Relaxed structures: Fm-3m BaSe(100) on Pnma Ca2Ge(100)

2 cells of BaSe(100) on 1 of Ca2Ge(100), with [011] along [010]; the film is strained by +3.2% and −3.7% in the plane and +0.3% along its normal. The learned potential PET-MAD placed the film on the substrate, for up to three pairs of terminations. DFT then relaxed up to 6 Å on each side of the interface, with the rest of the substrate held and the rest of the film rigid, and the same atoms of each slab alone.

The interface (12 Ba, 24 Ca, 12 Ge and 12 Se atoms), relaxed in r2SCAN+rVV10:
60
Lattice="4.8228 0 0 0 8.9986 0 0 0 56" pbc="T T F"
Ca 1.204 7.314 7.592
Ca 1.201 3.648 8.066
Ge 3.615 5.561 8.687
Ge 1.206 0.964 9.159
Ca 3.618 8.479 9.786
Ca 3.62 2.901 10.672
Ca 1.208 6.122 11.038
Ca 1.205 0.69 12.126
Ge 1.206 3.572 12.832
Ge 3.617 8.071 12.779
Ca 3.617 5.186 13.535
Ca 3.617 1.605 14.569
Ca 1.206 7.394 14.85
Ca 1.206 3.813 15.885
Ge 1.206 0.927 16.64
Ge 3.617 5.427 16.587
Ca 3.617 8.312 17.342
Ca 3.617 2.895 18.377
Ca 1.206 6.104 18.658
Ca 1.206 0.687 19.692
Ge 1.206 3.572 20.448
Ge 3.617 8.071 20.395
Ca 3.617 5.186 21.15
Ca 3.617 1.605 22.184
Ca 1.206 7.394 22.466
Ca 1.206 3.813 23.5
Ge 1.204 0.946 24.218
Ge 3.617 5.427 24.202
Ca 3.614 8.296 24.944
Ca 3.614 2.923 25.969
Ca 1.2 6.053 26.419
Ca 1.201 0.562 27.229
Ge 3.613 8.086 27.954
Ge 1.197 3.486 28.301
Ca 3.608 5.386 29.047
Ca 3.609 1.783 29.325
Ba 1.191 8.029 31.552
Se 3.603 5.762 31.917
Se 3.603 1.295 32.072
Ba 1.192 3.557 32.053
Se 1.188 8.028 35.123
Ba 3.6 5.821 35.224
Ba 3.6 1.252 35.275
Se 1.188 3.543 35.269
Se 3.6 1.288 38.535
Ba 1.188 3.537 38.535
Se 3.6 5.787 38.535
Ba 1.188 8.037 38.535
Ba 3.6 1.288 41.85
Se 1.188 3.537 41.85
Ba 3.6 5.787 41.85
Se 1.188 8.037 41.85
Se 3.601 1.294 45.164
Ba 1.192 3.543 45.17
Se 3.601 5.794 45.164
Ba 1.192 8.043 45.17
Ba 3.602 1.293 48.4
Se 1.19 3.543 48.423
Ba 3.602 5.792 48.4
Se 1.19 8.043 48.423

The strained slab of Fm-3m BaSe(100) alone (12 Ba and 12 Se atoms), relaxed in r2SCAN+rVV10:
24
Lattice="4.8228 0 0 0 8.9986 0 0 0 30.24" pbc="T T F"
Se 3.597 1.289 6.886
Ba 1.186 3.538 6.916
Se 3.596 5.789 6.885
Ba 1.184 8.038 6.918
Ba 3.595 1.288 10.154
Se 1.185 3.539 10.152
Ba 3.597 5.787 10.151
Se 1.185 8.038 10.152
Se 3.595 1.286 13.468
Ba 1.184 3.536 13.468
Se 3.595 5.785 13.468
Ba 1.184 8.035 13.468
Ba 3.595 1.286 16.782
Se 1.184 3.536 16.782
Ba 3.595 5.785 16.782
Se 1.184 8.035 16.782
Se 3.597 1.293 20.097
Ba 1.187 3.541 20.103
Se 3.597 5.792 20.097
Ba 1.187 8.041 20.103
Ba 3.597 1.291 23.333
Ba 3.597 5.791 23.333
Se 1.186 3.542 23.356
Se 1.186 8.041 23.356
